Relaxed structures: R32 Ni3Se2(01-12) on Pnma NiSi(111)

3 cells of Ni3Se2(01-12) on 2 of NiSi(111), with [20-2-1] along [10-1]; the film is strained by +4.9% and −3.4% in the plane and −0.2% along its normal. The learned potential PET-MAD placed the film on the substrate, for up to three pairs of terminations. DFT then relaxed up to 6 Å on each side of the interface, with the rest of the substrate held and the rest of the film rigid, and the same atoms of each slab alone.

The interface (76 Ni, 24 Se and 40 Si atoms), relaxed in r2SCAN+rVV10:
140
Lattice="4.2806 6.2264 0 -7.9145 6.2264 0 0 0 38.4" pbc="T T F"
Ni -5.175 7.168 7.329
Ni 0.923 7.168 7.329
Si -1.191 1.406 7.618
Si -3.008 7.633 7.618
Si -5.209 5.046 7.804
Si 0.888 5.046 7.804
Si -2.879 4.424 7.947
Ni -7.399 6.068 7.937
Ni -1.302 6.068 7.937
Si -4.696 10.65 7.947
Ni -0.696 3.553 8.2
Ni -2.513 9.779 8.2
Si 1.106 2.139 8.274
Si -0.711 8.365 8.274
Ni -2.784 2.45 9.136
Ni -4.601 8.677 9.136
Ni -3.675 6.186 9.345
Ni 2.422 6.186 9.345
Si -7.558 6.534 10.097
Si -1.461 6.534 10.097
Ni -5.838 5 10.243
Ni 0.259 5 10.243
Si -1.139 3.247 10.455
Si -3.596 4.207 10.459
Si 2.502 4.207 10.459
Si -2.955 9.473 10.455
Ni 1.093 2.459 10.627
Ni -0.724 8.685 10.627
Si -5.112 7.145 10.817
Si 0.985 7.145 10.817
Ni -1.063 1.245 11.57
Ni -2.88 7.471 11.57
Ni -1.905 4.991 11.834
Ni -3.722 11.217 11.834
Si -5.763 5.287 12.541
Si 0.335 5.287 12.541
Ni -4.054 3.76 12.752
Ni 2.044 3.76 12.752
Si 0.635 1.997 12.896
Si -1.182 8.223 12.896
Si -1.805 3 12.955
Si -3.622 9.226 12.955
Ni -5.031 7.463 13.098
Ni 1.067 7.463 13.098
Si -3.322 5.936 13.309
Si 2.776 5.936 13.309
Ni -7.168 6.237 14.048
Ni -1.078 6.219 14.039
Ni -0.094 3.752 14.285
Ni -1.91 9.974 14.294
Si -3.937 4.059 15.03
Si 2.157 4.06 15.048
Ni -2.239 2.511 15.211
Ni -4.06 8.755 15.244
Si -5.48 7.01 15.403
Si 0.644 6.956 15.378
Si -1.818 7.965 15.414
Si 0.022 1.774 15.453
Ni -3.244 6.216 15.598
Ni 2.884 6.231 15.629
Si -1.48 4.691 15.813
Si -3.303 10.94 15.795
Ni -5.344 5.018 16.525
Ni 0.776 4.987 16.564
Ni -0.118 8.727 16.729
Ni 1.707 2.543 16.822
Si -2.113 2.816 17.474
Si -3.981 9.087 17.542
Ni -0.393 1.303 17.702
Ni -2.312 7.512 17.673
Si -0.111 6.741 17.816
Si -3.566 5.607 17.908
Si -6.043 6.821 17.945
Si 2.502 5.765 18.001
Ni -3.229 11.256 18.023
Ni -1.393 4.956 18.055
Si -1.574 9.69 18.226
Si 0.353 3.539 18.481
Ni -3.591 3.599 18.906
Ni 2.514 3.756 18.969
Ni -5.237 5.347 19.424
Ni 0.838 5.58 19.561
Ni -1.377 2.693 19.724
Se 0.29 1.058 19.976
Se -2.954 7.529 19.968
Ni -5.279 7.78 19.997
Se 0.782 7.851 20.085
Ni -1.223 9.131 20.333
Ni 3.347 5.385 20.427
Ni 0.743 3.274 20.944
Ni -3.426 9.344 21.404
Ni -3.427 3.263 21.63
Se 0.644 5.444 22.108
Se -3.412 5.486 22.22
Se -1.326 2.479 22.277
Se -5.434 8.573 22.287
Se -3.186 11.518 22.272
Se -1.343 8.635 22.552
Ni -5.461 6.297 22.909
Ni 2.69 6.284 22.885
Ni -1.338 6.315 22.994
Ni -0.381 4.061 23.704
Ni -4.372 10.188 23.701
Ni -4.494 4.041 23.762
Ni -7.502 6.331 24.421
Ni -3.435 6.329 24.438
Ni 0.657 6.338 24.435
Se 0.564 2.396 25.123
Se -3.285 8.623 25.123
Se 0.78 8.623 25.123
Se -5.47 5.53 25.25
Se -1.405 5.53 25.25
Se 2.66 5.53 25.25
Ni -1.479 3.222 25.928
Ni -5.328 9.448 25.928
Ni -1.263 9.448 25.928
Ni -0.527 0.928 26.653
Ni -4.377 7.155 26.653
Ni -0.312 7.155 26.653
Ni -3.52 3.211 27.378
Ni 0.545 3.211 27.378
Ni -3.305 9.438 27.378
Se -3.343 5.513 27.997
Se 0.722 5.513 27.997
Se -3.128 11.74 27.997
Se -1.529 2.39 28.244
Se -5.378 8.616 28.244
Se -1.313 8.616 28.244
Ni -5.363 6.39 28.852
Ni -1.298 6.39 28.852
Ni 2.767 6.39 28.852
Ni -4.649 4.076 29.382
Ni -0.584 4.076 29.382
Ni -4.434 10.303 29.382
Ni -7.329 5.928 30.233
Ni -3.264 5.928 30.233
Ni 0.801 5.928 30.233
Se -5.303 5.454 31.11
Se -1.238 5.454 31.11
Se 2.827 5.454 31.11

The strained slab of R32 Ni3Se2(01-12) alone (36 Ni and 24 Se atoms), relaxed in r2SCAN+rVV10:
60
Lattice="4.2806 6.2264 0 -7.9145 6.2264 0 0 0 25.6" pbc="T T F"
Se 0.433 2.295 6.93
Se -3.417 8.521 6.93
Se 0.648 8.521 6.93
Ni -1.6 2.897 7.735
Ni -5.449 9.123 7.735
Ni -1.384 9.123 7.735
Ni -0.407 0.949 8.588
Ni -4.256 7.176 8.588
Ni -0.191 7.176 8.588
Ni -3.58 3.238 9.127
Ni 0.485 3.238 9.127
Ni -3.364 9.464 9.127
Se -3.363 5.481 9.756
Se 0.702 5.481 9.756
Se -3.147 11.708 9.756
Se -1.556 2.443 10.004
Se -5.405 8.67 10.004
Se -1.34 8.67 10.004
Ni -5.421 6.338 10.6
Ni -1.356 6.338 10.6
Ni 2.709 6.338 10.6
Ni -4.488 4.035 11.323
Ni -0.423 4.035 11.323
Ni -4.273 10.261 11.323
Ni -7.472 6.319 12.047
Ni -3.407 6.319 12.047
Ni 0.658 6.319 12.047
Se 0.578 2.382 12.735
Se -3.272 8.608 12.735
Se 0.793 8.608 12.735
Se -5.456 5.516 12.862
Se -1.391 5.516 12.862
Se 2.674 5.515 12.862
Ni -1.465 3.208 13.54
Ni -5.314 9.434 13.54
Ni -1.249 9.434 13.54
Ni -0.514 0.914 14.265
Ni -4.363 7.141 14.265
Ni -0.298 7.141 14.265
Ni -3.506 3.197 14.99
Ni 0.559 3.197 14.99
Ni -3.291 9.424 14.99
Se -3.33 5.499 15.609
Se 0.735 5.499 15.609
Se -3.114 11.726 15.609
Se -1.515 2.376 15.856
Se -5.365 8.602 15.856
Se -1.3 8.602 15.856
Ni -5.349 6.376 16.464
Ni -1.284 6.376 16.464
Ni 2.781 6.376 16.464
Ni -4.636 4.062 16.994
Ni -0.571 4.062 16.994
Ni -4.42 10.289 16.994
Ni -7.315 5.914 17.845
Ni -3.25 5.914 17.845
Ni 0.815 5.914 17.845
Se -5.29 5.44 18.722
Se -1.224 5.44 18.722
Se 2.841 5.44 18.722

The interface (76 Ni, 24 Se and 40 Si atoms), relaxed in r2SCAN+rVV10:
140
Lattice="4.2806 6.2264 0 -7.9145 6.2264 0 0 0 38.4" pbc="T T F"
Si -3.016 2.707 7.419
Si -4.833 8.934 7.419
Ni -1.384 1.145 7.611
Si -4.794 5.717 7.588
Si 1.303 5.717 7.588
Si -7.133 6.461 7.599
Si -1.036 6.461 7.599
Ni -3.201 7.371 7.611
Ni -2.573 4.868 7.861
Ni -4.39 11.094 7.861
Si -0.727 3.432 7.99
Si -2.544 9.659 7.99
Ni -4.67 3.71 8.727
Ni 1.428 3.71 8.727
Ni -5.527 7.452 9.048
Ni 0.57 7.452 9.048
Si -1.451 1.576 9.792
Si -3.268 7.802 9.792
Ni -7.674 6.249 9.96
Ni -1.576 6.249 9.96
Si -2.973 4.47 10.107
Si -5.417 5.456 10.142
Si 0.68 5.456 10.142
Si -4.79 10.696 10.107
Ni -0.721 3.718 10.358
Ni -2.538 9.944 10.358
Si 0.983 2.192 10.505
Si -0.834 8.418 10.505
Ni -2.88 2.489 11.278
Ni -4.697 8.715 11.278
Ni -3.729 6.234 11.512
Ni 2.368 6.234 11.512
Si -7.58 6.536 12.24
Si -1.482 6.536 12.24
Ni -5.871 5.009 12.451
Ni 0.227 5.009 12.451
Si -1.182 3.246 12.594
Si -2.999 9.472 12.594
Si -3.622 4.249 12.653
Si 2.475 4.249 12.653
Ni 1.067 2.486 12.796
Ni -0.75 8.712 12.796
Si -5.139 7.185 13.008
Si 0.959 7.185 13.008
Ni -1.069 1.244 13.745
Ni -2.904 7.49 13.705
Ni -1.882 4.996 13.976
Ni -3.744 11.221 14.025
Si 0.353 5.288 14.74
Si -5.796 5.305 14.752
Ni -4.085 3.745 14.888
Ni 2.054 3.755 15.045
Si 0.664 1.961 15.076
Si -1.82 2.999 15.104
Si -1.199 8.206 15.06
Si -3.631 9.22 15.171
Ni 1.049 7.466 15.259
Si -3.339 5.91 15.365
Ni -5.031 7.441 15.366
Si 2.788 5.944 15.549
Ni -1.099 6.203 16.253
Ni -7.164 6.221 16.352
Ni -0.155 3.777 16.47
Ni -1.94 10.011 16.493
Si -3.971 4.083 17.153
Ni -2.297 2.552 17.325
Si 2.021 4.059 17.38
Ni -4.119 8.828 17.422
Si -0.066 1.805 17.508
Ni -3.396 6.306 17.526
Si 0.573 7.08 17.534
Si -1.952 7.988 17.488
Ni 2.79 6.282 17.785
Si -5.595 7.145 17.834
Si -1.655 4.604 18.042
Si -3.206 10.862 18.242
Ni -5.325 5.093 18.641
Ni 0.516 5.124 18.616
Ni -0.394 8.846 18.748
Ni 1.354 2.483 19.146
Ni 2.917 4.339 19.446
Ni -2.79 8.482 19.623
Se -0.615 1.262 19.805
Se -3.462 6.281 19.819
Ni -2.524 2.642 19.902
Se 0.045 6.975 20.026
Ni -1.521 5.07 20.2
Ni -5.687 6.726 20.491
Ni -2.649 10.722 20.469
Ni -4.568 9.01 21.241
Ni -0.59 9.049 21.251
Ni -0.57 2.929 21.37
Se 3.332 5.054 21.907
Se -4.823 5.005 22.108
Se -2.751 2.179 22.246
Se -6.516 8.202 22.174
Se -2.566 8.197 22.157
Se -0.505 5.032 22.263
Ni -6.825 5.887 22.776
Ni -2.649 5.866 22.776
Ni 1.468 6.062 22.879
Ni 2.393 3.672 23.572
Ni -1.614 9.81 23.594
Ni -1.721 3.663 23.663
Ni -4.736 5.936 24.298
Ni 3.423 5.961 24.334
Ni -0.659 5.984 24.371
Se -0.731 2.021 25.005
Se -4.58 8.247 25.005
Se -0.515 8.247 25.005
Se -2.7 5.154 25.132
Se 1.365 5.154 25.132
Se -2.484 11.38 25.132
Ni -2.774 2.847 25.81
Ni 1.291 2.846 25.81
Ni -2.558 9.073 25.81
Ni -5.672 6.779 26.535
Ni -1.607 6.779 26.535
Ni 2.458 6.779 26.535
Ni -0.75 2.836 27.26
Ni -4.6 9.062 27.26
Ni -0.535 9.062 27.26
Se -4.638 5.138 27.879
Se -0.573 5.138 27.879
Se 3.492 5.138 27.879
Se 1.241 2.014 28.125
Se -2.608 8.241 28.125
Se 1.457 8.241 28.125
Ni -6.658 6.014 28.734
Ni -2.593 6.014 28.734
Ni 1.472 6.014 28.734
Ni -1.88 3.701 29.264
Ni 2.186 3.701 29.264
Ni -1.664 9.927 29.264
Ni -4.559 5.552 30.114
Ni -0.494 5.552 30.114
Ni 3.571 5.552 30.114
Se -2.533 5.078 30.992
Se 1.532 5.078 30.992
Se -2.318 11.305 30.992

The interface (76 Ni, 24 Se and 40 Si atoms), relaxed in r2SCAN+rVV10:
140
Lattice="4.2806 6.2264 0 -7.9145 6.2264 0 0 0 38.4" pbc="T T F"
Ni 1.601 3.507 6.935
Ni -0.216 9.733 6.935
Ni -5.246 7.321 7.332
Ni 0.852 7.321 7.332
Si -1.274 1.474 7.695
Si -3.092 7.7 7.695
Si -2.858 4.412 8.05
Si -5.335 5.252 7.995
Si 0.762 5.252 7.995
Si -4.675 10.638 8.05
Ni -7.493 6.112 8.063
Ni -1.395 6.112 8.063
Ni -0.702 3.598 8.351
Ni -2.519 9.825 8.351
Si 1.026 2.068 8.487
Si -0.791 8.295 8.487
Ni -2.786 2.448 9.288
Ni -4.603 8.675 9.288
Ni -3.705 6.184 9.416
Ni 2.393 6.184 9.416
Si -7.578 6.51 10.253
Si -1.48 6.51 10.253
Ni -5.837 5.004 10.392
Ni 0.26 5.004 10.392
Si -1.138 3.248 10.588
Si -3.593 4.221 10.581
Si 2.504 4.22 10.581
Si -2.955 9.474 10.588
Ni 1.095 2.46 10.761
Ni -0.722 8.687 10.761
Si -5.106 7.143 10.951
Si 0.991 7.142 10.951
Ni -1.069 1.246 11.707
Ni -2.886 7.473 11.707
Ni -1.907 4.987 11.975
Ni -3.724 11.213 11.975
Si -5.763 5.287 12.68
Si 0.335 5.287 12.68
Ni -4.054 3.76 12.892
Ni 2.044 3.76 12.892
Si 0.635 1.997 13.035
Si -1.182 8.223 13.035
Si -1.805 3 13.094
Si -3.622 9.226 13.094
Ni -5.031 7.463 13.237
Ni 1.067 7.463 13.237
Si -3.341 5.917 13.446
Si 2.763 5.927 13.451
Ni -1.092 6.231 14.146
Ni -7.194 6.215 14.164
Ni -0.09 3.756 14.416
Ni -1.933 9.995 14.462
Si -3.976 4.025 15.224
Si 2.177 4.057 15.186
Ni -2.239 2.552 15.401
Ni -4.041 8.73 15.391
Si 0.011 1.733 15.535
Si -5.477 6.94 15.524
Si 0.569 7.007 15.476
Si -1.798 7.999 15.606
Ni -3.248 6.221 15.682
Ni 2.826 6.238 15.717
Si -1.476 4.751 15.921
Si -3.355 10.948 16.007
Ni 0.767 5.022 16.625
Ni -5.33 4.975 16.779
Ni -6.195 8.714 16.874
Ni -0.054 8.656 17.049
Ni -0.595 1.389 17.719
Si -2.238 3.094 17.747
Si -4.072 9.054 17.735
Si 1.495 6.882 17.758
Ni -2.346 7.498 17.755
Si -3.544 5.637 18.028
Ni -1.369 5.154 18.149
Si -6.069 6.832 18.101
Si 0.2 3.508 18.179
Ni -3.181 11.254 18.223
Si -1.704 9.565 18.459
Si -0.551 7.44 19.232
Ni 0.694 5.583 19.427
Se 3.495 6.202 19.786
Se -4.373 5.233 20.241
Ni -2.277 6.319 20.198
Se 0.99 3.302 20.29
Ni -6.4 6.314 20.329
Ni -0.809 9.308 20.484
Ni 2.567 4.649 21.201
Ni -0.762 4.505 21.296
Ni -0.204 6.971 21.499
Ni -4.295 6.817 21.874
Ni -0.513 0.511 22.005
Se -4.176 9.153 22.488
Se -2.178 6.015 22.556
Se -0.093 9.053 22.621
Se -0.386 2.762 22.739
Se -6.337 6.018 22.745
Se 1.637 6.088 22.735
Ni -2.135 9.942 23.325
Ni -2.375 3.764 23.35
Ni 1.661 3.768 23.383
Ni -1.541 1.388 24.149
Ni -1.247 7.649 24.069
Ni -5.285 7.693 24.064
Ni -4.443 3.759 24.839
Ni -4.217 9.969 24.8
Ni -0.389 3.75 24.865
Se -4.302 6.032 25.507
Se -0.237 6.032 25.507
Se 3.828 6.032 25.507
Se -2.422 2.939 25.635
Se 1.643 2.939 25.635
Se -2.206 9.165 25.635
Ni -6.345 6.858 26.313
Ni -2.28 6.858 26.313
Ni 1.785 6.858 26.313
Ni -5.394 4.564 27.038
Ni -1.329 4.564 27.038
Ni 2.736 4.564 27.038
Ni -0.472 0.621 27.763
Ni -4.322 6.847 27.763
Ni -0.257 6.847 27.763
Se -0.295 2.922 28.381
Se -4.145 9.149 28.381
Se -0.08 9.149 28.381
Se -6.395 6.025 28.628
Se -2.33 6.025 28.628
Se 1.735 6.025 28.628
Ni -2.315 3.799 29.237
Ni 1.75 3.799 29.237
Ni -2.099 10.025 29.237
Ni -1.601 1.486 29.766
Ni -5.451 7.712 29.766
Ni -1.386 7.712 29.766
Ni -0.216 3.337 30.617
Ni -4.065 9.563 30.617
Ni 0 9.563 30.617
Se -2.255 2.863 31.495
Se 1.81 2.863 31.495
Se -2.04 9.089 31.495
